Relaxed structures from a DFT study of an adlayer of CO on Al/Co-terminated CoAl(110)

They can include metastable forms and reference structures, such as a clean host or a free molecule. Learned potentials proposed many of the starting structures, and made any amorphous part.

A slab (Al32C8Co32O8), relaxed in rev-vdW-DF2 with the first 32 atoms held:
80
Lattice="9.8332 0 0 -3.2777 9.2708 0 0 0 22.5" pbc="T T F"
Al 0 0 6
Co 2.458 0 6
Al 4.917 0 6
Co 7.375 0 6
Co -0.819 2.318 6
Al 1.639 2.318 6
Co 4.097 2.318 6
Al 6.555 2.318 6
Al -1.639 4.635 6
Co 0.819 4.635 6
Al 3.278 4.635 6
Co 5.736 4.635 6
Co -2.458 6.953 6
Al 0 6.953 6
Co 2.458 6.953 6
Al 4.917 6.953 6
Co 0.819 1.159 8.007
Al 3.278 1.159 8.007
Co 5.736 1.159 8.007
Al 8.194 1.159 8.007
Al 0 3.477 8.007
Co 2.458 3.477 8.007
Al 4.917 3.477 8.007
Co 7.375 3.477 8.007
Co -0.819 5.794 8.007
Al 1.639 5.794 8.007
Co 4.097 5.794 8.007
Al 6.555 5.794 8.007
Al -1.639 8.112 8.007
Co 0.819 8.112 8.007
Al 3.278 8.112 8.007
Co 5.736 8.112 8.007
Al 0 0 9.999
Co 2.458 0 10.027
Al 4.916 0 9.999
Co 7.375 0 10.027
Co -0.82 2.318 10.024
Al 1.639 2.318 9.999
Co 4.097 2.318 10.024
Al 6.555 2.318 9.999
Al -1.639 4.636 9.999
Co 0.819 4.636 10.027
Al 3.278 4.636 9.999
Co 5.736 4.636 10.027
Co -2.458 6.953 10.024
Al 0 6.953 9.999
Co 2.458 6.953 10.024
Al 4.916 6.953 9.999
Al 3.27 1.149 12.018
Al 8.187 1.149 12.018
Al 0.007 3.487 12.018
Al 4.924 3.487 12.018
Al 1.632 5.784 12.018
Al 6.548 5.785 12.018
Al -1.632 8.122 12.019
Al 3.285 8.122 12.018
Co 0.806 1.169 12.056
Co 5.722 1.169 12.056
Co 2.472 3.467 12.056
Co 7.389 3.467 12.056
Co -0.834 5.804 12.056
Co 4.084 5.804 12.056
Co 0.834 8.102 12.056
Co 5.749 8.103 12.056
C 0.687 1.253 13.8
C 5.594 1.26 13.799
C 2.589 3.384 13.8
C 7.517 3.377 13.799
C -0.961 5.895 13.799
C 3.966 5.886 13.8
C 0.963 8.011 13.798
C 5.862 8.023 13.8
O 5.488 1.334 14.95
O 7.622 3.303 14.95
O -1.066 5.97 14.95
O 1.07 7.935 14.949
O 0.59 1.322 14.952
O 2.684 3.316 14.952
O 3.87 5.953 14.952
O 5.954 7.958 14.953

A slab (Al32C8Co32O8), relaxed in rev-vdW-DF2 with the first 32 atoms held:
80
Lattice="9.8332 0 0 -3.2777 9.2708 0 0 0 22.5" pbc="T T F"
Al 0 0 6
Co 2.458 0 6
Al 4.917 0 6
Co 7.375 0 6
Co -0.819 2.318 6
Al 1.639 2.318 6
Co 4.097 2.318 6
Al 6.555 2.318 6
Al -1.639 4.635 6
Co 0.819 4.635 6
Al 3.278 4.635 6
Co 5.736 4.635 6
Co -2.458 6.953 6
Al 0 6.953 6
Co 2.458 6.953 6
Al 4.917 6.953 6
Co 0.819 1.159 8.007
Al 3.278 1.159 8.007
Co 5.736 1.159 8.007
Al 8.194 1.159 8.007
Al 0 3.477 8.007
Co 2.458 3.477 8.007
Al 4.917 3.477 8.007
Co 7.375 3.477 8.007
Co -0.819 5.794 8.007
Al 1.639 5.794 8.007
Co 4.097 5.794 8.007
Al 6.555 5.794 8.007
Al -1.639 8.112 8.007
Co 0.819 8.112 8.007
Al 3.278 8.112 8.007
Co 5.736 8.112 8.007
Al 0 0 9.999
Al 4.917 0 9.999
Co 7.373 0.001 10.026
Co -0.818 2.316 10.026
Al 1.639 2.318 9.999
Co 4.095 2.319 10.026
Al 6.555 2.318 9.999
Al -1.639 4.635 9.999
Co 0.818 4.637 10.026
Al 3.278 4.635 9.999
Co 5.738 4.634 10.025
Al 0 6.953 9.999
Co 2.46 6.952 10.026
Al 4.917 6.953 9.999
Co 7.373 6.954 10.026
Co -0.818 9.269 10.025
Al 3.279 1.16 12.018
Al 8.195 1.16 12.018
Al -0.001 3.475 12.018
Al 4.916 3.475 12.018
Al 1.64 5.796 12.018
Al 6.557 5.796 12.018
Al -1.64 8.11 12.018
Al 3.277 8.11 12.018
Co 0.828 1.153 12.056
Co 5.732 1.162 12.055
Co 2.45 3.482 12.056
Co 7.379 3.474 12.055
Co -0.824 5.797 12.055
Co 4.106 5.788 12.056
Co 0.824 8.109 12.055
Co 5.728 8.118 12.056
C 0.941 1.072 13.8
C 5.654 1.217 13.802
C 7.456 3.419 13.803
C 2.337 3.562 13.8
C 4.22 5.707 13.8
C -0.9 5.851 13.803
C 0.901 8.054 13.803
C 5.614 8.197 13.8
O 1.037 1.004 14.953
O 5.586 1.264 14.957
O 7.522 3.372 14.958
O 2.242 3.629 14.953
O 4.317 5.638 14.953
O -0.966 5.897 14.958
O 0.968 8.007 14.958
O 5.518 8.265 14.953

A slab (Al32C9Co32O9), relaxed in rev-vdW-DF2 with the first 32 atoms held:
82
Lattice="9.8332 0 0 -3.2777 9.2708 0 0 0 22.5" pbc="T T F"
Al 0 0 6
Co 2.458 0 6
Al 4.917 0 6
Co 7.375 0 6
Co -0.819 2.318 6
Al 1.639 2.318 6
Co 4.097 2.318 6
Al 6.555 2.318 6
Al -1.639 4.635 6
Co 0.819 4.635 6
Al 3.278 4.635 6
Co 5.736 4.635 6
Co -2.458 6.953 6
Al 0 6.953 6
Co 2.458 6.953 6
Al 4.917 6.953 6
Co 0.819 1.159 8.007
Al 3.278 1.159 8.007
Co 5.736 1.159 8.007
Al 8.194 1.159 8.007
Al 0 3.477 8.007
Co 2.458 3.477 8.007
Al 4.917 3.477 8.007
Co 7.375 3.477 8.007
Co -0.819 5.794 8.007
Al 1.639 5.794 8.007
Co 4.097 5.794 8.007
Al 6.555 5.794 8.007
Al -1.639 8.112 8.007
Co 0.819 8.112 8.007
Al 3.278 8.112 8.007
Co 5.736 8.112 8.007
Al 0 0.011 9.995
Co 7.382 0.01 10.02
Al 1.642 2.316 10.011
Co 4.106 2.311 10.009
Al 6.565 2.322 9.995
Al 3.268 4.632 9.995
Co 5.727 4.643 10.009
Al 8.191 4.638 10.011
Al -0.001 6.943 9.995
Co 2.451 6.944 10.02
Al 4.907 6.96 9.988
Co 7.365 6.96 10.009
Co -0.81 9.265 10.009
Al 1.648 9.265 9.988
Co -0.804 2.341 10.075
Co 0.803 4.614 10.075
Al 3.309 1.138 11.991
Co 5.755 1.151 12.04
Al 8.206 1.176 12.031
Al 4.916 3.477 11.98
Al 1.627 5.778 12.031
Co 4.079 5.804 12.04
Al 6.524 5.818 11.99
Al -1.639 8.113 11.98
Co 0.834 8.099 12.04
Al 3.277 8.113 11.99
Co 5.721 8.128 12.04
Co 0.856 1.131 12.055
Co 2.496 3.454 12.055
Co 7.335 3.502 12.055
Co -0.855 5.824 12.054
Al 0 3.477 12.257
C 1.151 0.888 13.761
C 5.867 1.093 13.785
C 2.818 3.262 13.762
C 7.002 3.704 13.76
C 3.973 5.865 13.785
C -1.147 6.067 13.761
C 0.923 8.023 13.785
C 5.63 8.211 13.785
C -0.013 3.466 14.336
O 1.369 0.707 14.888
O 5.963 1.047 14.939
O 3.058 3.121 14.89
O 6.753 3.852 14.885
O 3.881 5.914 14.939
O -1.363 6.249 14.888
O 0.996 7.956 14.94
O 5.556 8.283 14.939
O -0.025 3.457 15.474

A slab (Al32C9Co32O9), relaxed in rev-vdW-DF2 with the first 32 atoms held:
82
Lattice="9.8332 0 0 -3.2777 9.2708 0 0 0 22.5" pbc="T T F"
Al 0 0 6
Co 2.458 0 6
Al 4.917 0 6
Co 7.375 0 6
Co -0.819 2.318 6
Al 1.639 2.318 6
Co 4.097 2.318 6
Al 6.555 2.318 6
Al -1.639 4.635 6
Co 0.819 4.635 6
Al 3.278 4.635 6
Co 5.736 4.635 6
Co -2.458 6.953 6
Al 0 6.953 6
Co 2.458 6.953 6
Al 4.917 6.953 6
Co 0.819 1.159 8.007
Al 3.278 1.159 8.007
Co 5.736 1.159 8.007
Al 8.194 1.159 8.007
Al 0 3.477 8.007
Co 2.458 3.477 8.007
Al 4.917 3.477 8.007
Co 7.375 3.477 8.007
Co -0.819 5.794 8.007
Al 1.639 5.794 8.007
Co 4.097 5.794 8.007
Al 6.555 5.794 8.007
Al -1.639 8.112 8.007
Co 0.819 8.112 8.007
Al 3.278 8.112 8.007
Co 5.736 8.112 8.007
Al 4.908 0.006 9.989
Co 7.366 0.006 10.009
Co -0.81 2.312 10.009
Al 1.648 2.312 9.989
Co 4.104 2.327 10.022
Al 6.556 2.328 9.995
Al -1.636 4.634 10.011
Co 0.828 4.629 10.009
Al 3.287 4.639 9.995
Al -0.01 6.95 9.995
Co 2.45 6.96 10.009
Al 4.914 6.955 10.011
Co -0.826 9.262 10.022
Al 6.555 9.261 9.995
Co 5.751 4.657 10.076
Co 7.359 6.931 10.076
Co 0.833 1.145 12.041
Al 3.278 1.159 11.995
Co 5.723 1.172 12.041
Al 8.194 1.159 11.979
Al 0.03 3.455 11.989
Co 2.475 3.469 12.041
Al 4.927 3.492 12.034
Al 1.639 5.794 11.979
Al -1.65 8.096 12.034
Co 0.802 8.12 12.041
Al 3.247 8.133 11.989
Co 7.41 3.448 12.054
Co -0.781 5.771 12.055
Co 4.058 5.818 12.054
Co 5.701 8.141 12.055
Al 6.555 5.794 12.257
C 0.904 1.08 13.787
C 5.651 1.237 13.787
C 7.703 3.208 13.761
C 2.559 3.423 13.787
C -0.458 5.575 13.762
C 3.734 6.014 13.761
C 0.718 8.165 13.787
C 5.409 8.38 13.762
C 6.555 5.793 14.335
O 0.965 1.021 14.942
O 5.59 1.296 14.942
O 7.92 3.029 14.889
O 2.634 3.386 14.943
O -0.218 5.431 14.889
O 3.494 6.159 14.889
O 0.643 8.202 14.943
O 5.192 8.558 14.889
O 6.554 5.793 15.474

A slab (Al32C9Co32O9), relaxed in rev-vdW-DF2 with the first 32 atoms held:
82
Lattice="9.8332 0 0 -3.2777 9.2708 0 0 0 22.5" pbc="T T F"
Al 0 0 6
Co 2.458 0 6
Al 4.917 0 6
Co 7.375 0 6
Co -0.819 2.318 6
Al 1.639 2.318 6
Co 4.097 2.318 6
Al 6.555 2.318 6
Al -1.639 4.635 6
Co 0.819 4.635 6
Al 3.278 4.635 6
Co 5.736 4.635 6
Co -2.458 6.953 6
Al 0 6.953 6
Co 2.458 6.953 6
Al 4.917 6.953 6
Co 0.819 1.159 8.007
Al 3.278 1.159 8.007
Co 5.736 1.159 8.007
Al 8.194 1.159 8.007
Al 0 3.477 8.007
Co 2.458 3.477 8.007
Al 4.917 3.477 8.007
Co 7.375 3.477 8.007
Co -0.819 5.794 8.007
Al 1.639 5.794 8.007
Co 4.097 5.794 8.007
Al 6.555 5.794 8.007
Al -1.639 8.112 8.007
Co 0.819 8.112 8.007
Al 3.278 8.112 8.007
Co 5.736 8.112 8.007
Co 2.425 0.024 10.016
Al 9.816 0.005 9.992
Al 1.629 2.333 9.993
Co 4.093 2.292 10.028
Al 6.548 2.307 9.996
Co 9.001 2.328 10.008
Al -1.632 4.646 9.996
Al 3.288 4.621 9.992
Co 5.749 4.625 10.008
Co 0.824 4.662 10.028
Co 2.492 6.929 10.016
Al 4.933 6.948 9.992
Co -2.436 6.967 10.027
Co 4.075 9.258 10.027
Al 0.025 6.99 10.06
Al 1.614 9.234 10.059
Co 0.776 1.19 12.017
Al 3.256 1.156 12.03
Al 8.172 1.159 11.996
Al -0.008 3.5 12
Al 4.925 3.454 12
Co 7.375 3.477 12.038
Al 1.66 5.798 12.03
Co 4.141 5.763 12.017
Al 6.577 5.794 11.997
Al -1.644 8.135 12.028
Al 3.282 8.089 12.028
Co 5.736 1.152 12.076
Co 2.458 3.477 12.056
Co -0.819 5.801 12.076
Co 5.735 8.112 12.054
Co 0.819 8.112 12.757
C 0.494 1.389 13.732
C 4.424 5.564 13.731
C 5.735 1.106 13.824
C 2.458 3.477 13.807
C 7.376 3.476 13.786
C -0.818 5.848 13.824
C 5.729 8.115 13.805
C 1.806 7.388 14.026
C -0.166 8.837 14.027
O 0.271 1.547 14.859
O 7.377 3.476 14.943
O 4.65 5.405 14.858
O 5.737 1.072 14.982
O 2.458 3.478 14.964
O -0.819 5.882 14.982
O 5.724 8.118 14.963
O 2.215 7.083 15.071
O -0.575 9.141 15.072

A slab (Al32C9Co32O9), relaxed in rev-vdW-DF2 with the first 32 atoms held:
82
Lattice="9.8332 0 0 -3.2777 9.2708 0 0 0 22.5" pbc="T T F"
Al 0 0 6
Co 2.458 0 6
Al 4.917 0 6
Co 7.375 0 6
Co -0.819 2.318 6
Al 1.639 2.318 6
Co 4.097 2.318 6
Al 6.555 2.318 6
Al -1.639 4.635 6
Co 0.819 4.635 6
Al 3.278 4.635 6
Co 5.736 4.635 6
Co -2.458 6.953 6
Al 0 6.953 6
Co 2.458 6.953 6
Al 4.917 6.953 6
Co 0.819 1.159 8.007
Al 3.278 1.159 8.007
Co 5.736 1.159 8.007
Al 8.194 1.159 8.007
Al 0 3.477 8.007
Co 2.458 3.477 8.007
Al 4.917 3.477 8.007
Co 7.375 3.477 8.007
Co -0.819 5.794 8.007
Al 1.639 5.794 8.007
Co 4.097 5.794 8.007
Al 6.555 5.794 8.007
Al -1.639 8.112 8.007
Co 0.819 8.112 8.007
Al 3.278 8.112 8.007
Co 5.736 8.112 8.007
Co 7.397 0.013 10.027
Co 4.075 2.305 10.028
Al 6.538 2.323 9.992
Co 8.98 2.342 10.015
Co 0.815 4.61 10.028
Al 3.271 4.625 9.996
Co 5.723 4.645 10.008
Al 8.184 4.65 9.992
Al 0.01 6.939 9.992
Co 2.472 6.944 10.008
Co -2.454 6.979 10.028
Al 4.924 6.964 9.996
Co -0.786 9.247 10.016
Al 1.656 9.266 9.992
Al 0.026 0.036 10.059
Al 1.613 2.281 10.059
Al 3.282 1.137 12.029
Al 8.19 1.181 12.028
Al -0.022 3.473 12.029
Al 4.894 3.477 11.998
Co 7.331 3.508 12.017
Al 1.647 5.772 11.998
Co 4.097 5.794 12.038
Al 6.547 5.816 11.998
Al -1.617 8.115 12.029
Co 0.863 8.081 12.017
Al 3.301 8.112 11.998
Co 5.736 1.159 12.055
Co 2.455 3.472 12.076
Co -0.819 5.794 12.055
Co 5.739 8.117 12.076
Co 0.82 1.158 12.757
C 7.048 3.708 13.731
C 1.145 7.882 13.731
C 5.738 1.158 13.806
C 2.435 3.438 13.824
C -0.818 5.792 13.806
C 4.097 5.795 13.786
C 5.758 8.151 13.824
C 1.816 0.45 14.028
C -0.178 1.868 14.027
O 6.824 3.867 14.858
O 4.096 5.795 14.943
O 1.369 7.724 14.858
O 5.74 1.158 14.963
O 2.422 3.415 14.983
O -0.816 5.791 14.963
O 5.771 8.175 14.983
O 2.232 0.154 15.072
O -0.593 2.164 15.071

A slab (Al32C10Co32O10), relaxed in rev-vdW-DF2 with the first 32 atoms held:
84
Lattice="9.8332 0 0 -3.2777 9.2708 0 0 0 22.5" pbc="T T F"
Al 0 0 6
Co 2.458 0 6
Al 4.917 0 6
Co 7.375 0 6
Co -0.819 2.318 6
Al 1.639 2.318 6
Co 4.097 2.318 6
Al 6.555 2.318 6
Al -1.639 4.635 6
Co 0.819 4.635 6
Al 3.278 4.635 6
Co 5.736 4.635 6
Co -2.458 6.953 6
Al 0 6.953 6
Co 2.458 6.953 6
Al 4.917 6.953 6
Co 0.819 1.159 8.007
Al 3.278 1.159 8.007
Co 5.736 1.159 8.007
Al 8.194 1.159 8.007
Al 0 3.477 8.007
Co 2.458 3.477 8.007
Al 4.917 3.477 8.007
Co 7.375 3.477 8.007
Co -0.819 5.794 8.007
Al 1.639 5.794 8.007
Co 4.097 5.794 8.007
Al 6.555 5.794 8.007
Al -1.639 8.112 8.007
Co 0.819 8.112 8.007
Al 3.278 8.112 8.007
Co 5.736 8.112 8.007
Co 2.458 -0.001 10.017
Al 4.911 0.009 9.986
Co -0.809 2.309 9.999
Al 1.65 2.315 9.985
Al 6.555 2.324 10.004
Co 0.819 4.635 9.996
Al 3.284 4.637 10.004
Al 8.187 4.632 10.004
Al 4.917 6.944 10.004
Al -0.012 6.955 9.985
Co 2.447 6.96 9.999
Al -3.272 9.259 9.985
Co 4.097 9.269 9.996
Co 4.114 2.341 10.068
Co 5.736 4.634 10.123
Co 7.358 6.928 10.066
Co 0.847 1.137 12.029
Co 5.761 1.125 12.035
Al 3.288 1.172 12.011
Al 8.216 1.151 11.966
Al 0.011 3.457 11.965
Co 2.42 3.488 12.035
Co -0.785 5.78 12.035
Al 1.625 5.812 11.966
Al -1.65 8.096 12.011
Co 0.79 8.131 12.029
Al 3.257 8.114 11.966
Co 5.712 8.138 12.034
Co 7.425 3.437 12.05
Co 4.045 5.827 12.05
Al 4.916 3.474 12.234
Al 6.555 5.792 12.235
C 7.759 3.193 13.748
C 3.71 6.057 13.749
C 5.987 0.887 13.751
C 0.995 1.03 13.768
C 2.129 3.619 13.752
C -0.509 5.651 13.755
C 0.635 8.238 13.768
C 5.504 8.349 13.756
C 4.868 3.397 14.301
C 6.579 5.816 14.305
O 6.14 0.715 14.888
O 1.12 0.941 14.917
O 7.997 3.02 14.873
O 1.922 3.704 14.891
O -0.313 5.567 14.895
O 3.472 6.22 14.876
O 0.505 8.329 14.916
O 5.364 8.5 14.898
O 4.833 3.337 15.438
O 6.597 5.832 15.445

A slab (Al32C10Co32O10), relaxed in rev-vdW-DF2 with the first 32 atoms held:
84
Lattice="9.8332 0 0 -3.2777 9.2708 0 0 0 22.5" pbc="T T F"
Al 0 0 6
Co 2.458 0 6
Al 4.917 0 6
Co 7.375 0 6
Co -0.819 2.318 6
Al 1.639 2.318 6
Co 4.097 2.318 6
Al 6.555 2.318 6
Al -1.639 4.635 6
Co 0.819 4.635 6
Al 3.278 4.635 6
Co 5.736 4.635 6
Co -2.458 6.953 6
Al 0 6.953 6
Co 2.458 6.953 6
Al 4.917 6.953 6
Co 0.819 1.159 8.007
Al 3.278 1.159 8.007
Co 5.736 1.159 8.007
Al 8.194 1.159 8.007
Al 0 3.477 8.007
Co 2.458 3.477 8.007
Al 4.917 3.477 8.007
Co 7.375 3.477 8.007
Co -0.819 5.794 8.007
Al 1.639 5.794 8.007
Co 4.097 5.794 8.007
Al 6.555 5.794 8.007
Al -1.639 8.112 8.007
Co 0.819 8.112 8.007
Al 3.278 8.112 8.007
Co 5.736 8.112 8.007
Al 4.911 0.009 9.998
Co 7.378 -0.001 9.992
Co -0.816 2.318 9.992
Al 1.648 2.316 9.998
Al 6.549 2.324 9.991
Co 0.817 4.639 9.992
Al 3.286 4.632 9.991
Al 8.187 4.64 9.998
Al 4.923 6.948 9.998
Al -0.011 6.963 9.987
Co 2.456 6.957 9.992
Al -3.265 9.264 9.987
Co 2.469 0.016 10.068
Co 4.09 2.308 10.082
Co 5.744 4.648 10.081
Co 7.365 6.94 10.069
Al 8.208 1.154 11.948
Al 1.628 5.806 11.947
Co 5.773 1.147 12.037
Co 0.808 1.171 12.033
Al 0.001 3.479 11.954
Co 2.434 3.509 12.037
Co 7.403 3.453 12.038
Co -0.803 5.79 12.033
Co 4.065 5.815 12.038
Al -1.637 8.115 12.044
Co 0.833 8.105 12.033
Al 3.279 8.115 11.954
Co 5.727 8.128 12.033
Al 4.918 3.48 12.062
Al 3.283 1.167 12.246
Al 6.553 5.792 12.246
C 6.089 0.942 13.743
C 7.706 3.242 13.744
C 2.14 3.743 13.743
C 3.763 6.038 13.743
C 0.635 1.293 13.765
C -0.615 5.688 13.764
C 0.997 7.982 13.765
C 5.571 8.275 13.764
C 3.402 1.338 14.326
C 6.455 5.658 14.33
O 6.309 0.798 14.874
O 0.523 1.376 14.916
O 7.92 3.094 14.876
O 1.934 3.907 14.874
O -0.492 5.619 14.915
O 3.551 6.198 14.874
O 1.106 7.902 14.917
O 5.467 8.372 14.915
O 3.505 1.486 15.449
O 6.371 5.543 15.458

A slab (Al32C10Co32O10), relaxed in rev-vdW-DF2 with the first 32 atoms held:
84
Lattice="9.8332 0 0 -3.2777 9.2708 0 0 0 22.5" pbc="T T F"
Al 0 0 6
Co 2.458 0 6
Al 4.917 0 6
Co 7.375 0 6
Co -0.819 2.318 6
Al 1.639 2.318 6
Co 4.097 2.318 6
Al 6.555 2.318 6
Al -1.639 4.635 6
Co 0.819 4.635 6
Al 3.278 4.635 6
Co 5.736 4.635 6
Co -2.458 6.953 6
Al 0 6.953 6
Co 2.458 6.953 6
Al 4.917 6.953 6
Co 0.819 1.159 8.007
Al 3.278 1.159 8.007
Co 5.736 1.159 8.007
Al 8.194 1.159 8.007
Al 0 3.477 8.007
Co 2.458 3.477 8.007
Al 4.917 3.477 8.007
Co 7.375 3.477 8.007
Co -0.819 5.794 8.007
Al 1.639 5.794 8.007
Co 4.097 5.794 8.007
Al 6.555 5.794 8.007
Al -1.639 8.112 8.007
Co 0.819 8.112 8.007
Al 3.278 8.112 8.007
Co 5.736 8.112 8.007
Al 4.911 0.007 9.998
Co -0.816 2.316 9.992
Al 1.648 2.315 9.998
Al 6.549 2.322 9.991
Co 0.816 4.638 9.992
Al 3.284 4.631 9.991
Al 8.186 4.638 9.998
Al 4.922 6.946 9.998
Al -0.012 6.962 9.987
Co 2.455 6.956 9.992
Al -3.265 9.262 9.987
Co 4.1 9.268 9.992
Co 2.469 0.015 10.067
Co 4.089 2.307 10.082
Co 5.744 4.646 10.082
Co 7.364 6.938 10.067
Al 8.209 1.149 11.948
Al 1.624 5.805 11.948
Co 5.773 1.142 12.038
Co 0.807 1.165 12.032
Co 7.403 3.448 12.038
Al 0 3.477 11.954
Co 2.43 3.506 12.038
Co -0.807 5.788 12.032
Co 4.061 5.811 12.038
Al -1.639 8.112 12.042
Co 0.83 8.103 12.032
Al 3.278 8.112 11.954
Co 5.726 8.121 12.032
Al 4.917 3.477 12.062
Al 3.282 1.165 12.246
Al 6.551 5.788 12.246
C 6.091 0.923 13.741
C 7.716 3.22 13.741
C 2.118 3.733 13.741
C 3.742 6.03 13.741
C 0.639 1.266 13.766
C -0.639 5.688 13.766
C 0.981 7.978 13.766
C 5.575 8.246 13.766
C 3.409 1.345 14.326
C 6.424 5.608 14.326
O 6.315 0.768 14.87
O 0.531 1.332 14.919
O 7.937 3.061 14.87
O 1.896 3.892 14.87
O -0.531 5.621 14.919
O 3.518 6.185 14.87
O 1.08 7.898 14.919
O 5.476 8.326 14.919
O 3.518 1.499 15.448
O 6.315 5.454 15.448

A slab (Al32C10Co32O10), relaxed in rev-vdW-DF2 with the first 32 atoms held:
84
Lattice="9.8332 0 0 -3.2777 9.2708 0 0 0 22.5" pbc="T T F"
Al 0 0 6
Co 2.458 0 6
Al 4.917 0 6
Co 7.375 0 6
Co -0.819 2.318 6
Al 1.639 2.318 6
Co 4.097 2.318 6
Al 6.555 2.318 6
Al -1.639 4.635 6
Co 0.819 4.635 6
Al 3.278 4.635 6
Co 5.736 4.635 6
Co -2.458 6.953 6
Al 0 6.953 6
Co 2.458 6.953 6
Al 4.917 6.953 6
Co 0.819 1.159 8.007
Al 3.278 1.159 8.007
Co 5.736 1.159 8.007
Al 8.194 1.159 8.007
Al 0 3.477 8.007
Co 2.458 3.477 8.007
Al 4.917 3.477 8.007
Co 7.375 3.477 8.007
Co -0.819 5.794 8.007
Al 1.639 5.794 8.007
Co 4.097 5.794 8.007
Al 6.555 5.794 8.007
Al -1.639 8.112 8.007
Co 0.819 8.112 8.007
Al 3.278 8.112 8.007
Co 5.736 8.112 8.007
Al 4.91 0.006 9.998
Co 7.375 -0.001 9.991
Co -0.818 2.317 9.991
Al 1.646 2.313 9.998
Al 6.547 2.324 9.99
Co 0.818 4.636 9.991
Al 3.286 4.629 9.99
Al 8.187 4.64 9.998
Al 4.923 6.947 9.998
Al -0.01 6.96 9.989
Co 2.458 6.954 9.991
Al -3.268 9.264 9.989
Co 2.467 0.013 10.074
Co 4.089 2.306 10.077
Co 5.745 4.647 10.077
Co 7.366 6.94 10.074
Al 8.197 1.157 11.947
Al 1.636 5.796 11.947
Co 5.764 1.146 12.035
Co 0.797 1.169 12.034
Al 0 3.477 11.954
Co 2.436 3.498 12.035
Co 7.397 3.455 12.035
Co -0.797 5.784 12.034
Co 4.069 5.807 12.035
Co 0.837 8.095 12.034
Al 3.278 8.112 11.954
Co 5.718 8.129 12.034
Al 4.917 3.477 12.057
Al -1.639 8.112 12.053
Al 3.279 1.16 12.244
Al 6.554 5.793 12.244
C 6.028 0.976 13.752
C 0.564 1.314 13.758
C 7.65 3.264 13.752
C 2.183 3.689 13.752
C -0.566 5.639 13.758
C 3.804 5.978 13.752
C 1.056 7.925 13.757
C 5.5 8.298 13.757
C 3.304 1.196 14.331
C 6.527 5.755 14.331
O 6.212 0.856 14.892
O 0.406 1.414 14.903
O 7.828 3.131 14.891
O 2.005 3.821 14.891
O -0.407 5.54 14.903
O 3.62 6.098 14.892
O 1.207 7.81 14.902
O 5.35 8.413 14.902
O 3.325 1.225 15.468
O 6.505 5.723 15.468

A slab (Al32C12Co32O12), relaxed in rev-vdW-DF2 with the first 32 atoms held:
88
Lattice="9.8332 0 0 -3.2777 9.2708 0 0 0 22.5" pbc="T T F"
Al 0 0 6
Co 2.458 0 6
Al 4.917 0 6
Co 7.375 0 6
Co -0.819 2.318 6
Al 1.639 2.318 6
Co 4.097 2.318 6
Al 6.555 2.318 6
Al -1.639 4.635 6
Co 0.819 4.635 6
Al 3.278 4.635 6
Co 5.736 4.635 6
Co -2.458 6.953 6
Al 0 6.953 6
Co 2.458 6.953 6
Al 4.917 6.953 6
Co 0.819 1.159 8.007
Al 3.278 1.159 8.007
Co 5.736 1.159 8.007
Al 8.194 1.159 8.007
Al 0 3.477 8.007
Co 2.458 3.477 8.007
Al 4.917 3.477 8.007
Co 7.375 3.477 8.007
Co -0.819 5.794 8.007
Al 1.639 5.794 8.007
Co 4.097 5.794 8.007
Al 6.555 5.794 8.007
Al -1.639 8.112 8.007
Co 0.819 8.112 8.007
Al 3.278 8.112 8.007
Co 5.736 8.112 8.007
Al 4.906 0.009 9.988
Co 7.375 0.001 9.976
Co -0.82 2.319 9.976
Al 1.65 2.311 9.988
Al 6.545 2.326 9.988
Co 0.819 4.636 9.976
Al 3.288 4.629 9.988
Al 8.183 4.644 9.988
Al 4.927 6.947 9.988
Al -0.011 6.962 9.988
Co 2.458 6.954 9.976
Al -3.267 9.264 9.988
Co 2.458 0.001 10.111
Co 4.097 2.319 10.111
Co 5.736 4.636 10.111
Co -2.458 6.954 10.111
Al 8.194 1.161 11.934
Al 0 3.478 11.934
Al 1.639 5.796 11.934
Al 3.278 8.114 11.934
Co 5.776 1.133 12.013
Co 0.779 1.189 12.013
Co 2.418 3.507 12.013
Co 7.415 3.45 12.013
Co -0.779 5.768 12.013
Co 4.057 5.825 12.013
Co 0.86 8.086 12.013
Co 5.696 8.143 12.013
Al 3.278 1.161 12.208
Al 4.917 3.478 12.208
Al 6.556 5.796 12.208
Al -1.639 8.114 12.208
C 6.053 0.942 13.723
C 0.502 1.391 13.722
C 7.692 3.259 13.723
C 2.141 3.709 13.722
C -0.502 5.577 13.723
C 3.779 6.026 13.722
C 1.137 7.895 13.723
C 5.418 8.344 13.722
C 3.277 1.167 14.267
C 4.916 3.484 14.267
C 6.555 5.802 14.267
C -1.639 8.12 14.266
O 6.23 0.82 14.865
O 0.324 1.52 14.863
O 7.869 3.138 14.865
O 1.963 3.838 14.863
O -0.325 5.455 14.865
O 3.602 6.155 14.863
O 1.313 7.773 14.865
O 5.241 8.473 14.863
O 3.276 1.171 15.407
O 4.915 3.488 15.407
O 6.553 5.806 15.407
O -1.641 8.124 15.407
